Relaxed structures: I4/mmm In(101) on Pm-3m CoAl(110)

5 cells of In(101) on 4 of CoAl(110), with [10-1] along [001]; the film is strained by −2.3% and −3.6% in the plane and +4.8% along its normal. The learned potential PET-MAD placed the film on the substrate, for up to three pairs of terminations. DFT then relaxed up to 6 Å on each side of the interface, with the rest of the substrate held and the rest of the film rigid, and the same atoms of each slab alone.

The interface (Al24Co24In25), relaxed in r2SCAN+rVV10:
73
Lattice="-5.633 0 0 -2.8165 -7.9663 0 0 0 38.4" pbc="T T F"
Al -7.041 -7.962 7.165
Al -4.224 -7.962 7.165
Al -4.224 -3.979 7.165
Al -1.408 -3.979 7.165
Co -5.632 -5.972 7.323
Co -2.816 -5.972 7.323
Co -5.632 -1.989 7.323
Co -2.816 -1.989 7.323
Al -7.041 -5.975 9.214
Al -4.225 -5.975 9.214
Al -4.225 -1.992 9.214
Al -1.408 -1.992 9.214
Co -5.633 -3.984 9.26
Co -2.816 -3.984 9.26
Co -5.633 -0.001 9.26
Co -2.816 -0.001 9.26
Co -5.633 -5.975 11.217
Co -2.816 -5.975 11.217
Al -4.225 -3.983 11.208
Al -1.409 -3.983 11.208
Co -5.633 -1.992 11.217
Co -2.816 -1.992 11.217
Al -4.225 0 11.208
Al -1.409 0 11.208
Al -7.042 -5.978 13.206
Al -4.226 -5.978 13.203
Co -5.634 -3.987 13.211
Co -2.817 -3.987 13.212
Al -4.226 -1.995 13.2
Al -1.409 -1.995 13.198
Co -2.818 -0.003 13.21
Co -0.002 -0.003 13.21
Co -5.631 -5.981 15.194
Co -2.823 -5.981 15.191
Al -7.042 -3.993 15.213
Al -4.224 -3.992 15.212
Co -5.639 -2.001 15.179
Co -2.815 -1.995 15.18
Al -4.23 -0.003 15.207
Al -1.413 -0.003 15.212
Al -4.229 -1.987 17.145
Al -7.049 -6.001 17.182
Al -4.224 -5.969 17.234
Co -5.626 -3.994 17.192
Co -2.812 -3.986 17.192
Al -1.41 -2.01 17.19
Co -2.824 -0.005 17.192
Co -0.017 -0.012 17.186
In -6.974 -4.199 19.422
In -4.195 -3.564 19.482
In -4.27 -0.145 19.462
In -1.476 -0.059 19.456
In -3.139 -5.884 21.111
In -1.268 -2.138 21.648
In -4.493 -0.343 22.451
In -3.913 -3.303 22.607
In -6.452 -4.973 22.675
In -4.577 -7.49 23.054
In -7.05 -7.595 25.576
In -4.234 -6.002 25.576
In -7.05 -4.409 25.576
In -4.234 -2.816 25.576
In -1.417 -1.222 25.576
In -5.194 -7.602 28.365
In -2.378 -6.008 28.365
In -5.194 -4.415 28.365
In -2.378 -2.822 28.365
In -5.194 -1.228 28.365
In -3.339 -7.592 31.152
In -6.155 -5.999 31.152
In -3.339 -4.406 31.152
In -6.155 -2.813 31.152
In -3.339 -1.219 31.152

The strained slab of I4/mmm In(101) alone (In25), relaxed in r2SCAN+rVV10:
25
Lattice="-5.633 0 0 -2.8165 -7.9663 0 0 0 25.6" pbc="T T F"
In -5.875 -7.734 7.298
In -3.059 -6.14 7.301
In -5.876 -4.547 7.297
In -3.059 -2.954 7.296
In -5.876 -1.361 7.3
In -3.96 -7.704 10.026
In -6.777 -6.11 10.026
In -3.961 -4.517 10.024
In -1.145 -2.924 10.024
In -3.96 -1.331 10.024
In -7.708 -7.629 12.797
In -4.891 -6.036 12.797
In -2.075 -4.443 12.797
In -4.891 -2.849 12.797
In -2.075 -1.256 12.797
In -5.852 -7.635 15.586
In -3.035 -6.042 15.586
In -5.852 -4.449 15.586
In -3.035 -2.856 15.586
In -5.852 -1.262 15.586
In -3.996 -7.626 18.372
In -6.812 -6.033 18.372
In -3.996 -4.44 18.372
In -1.18 -2.846 18.372
In -3.996 -1.253 18.372
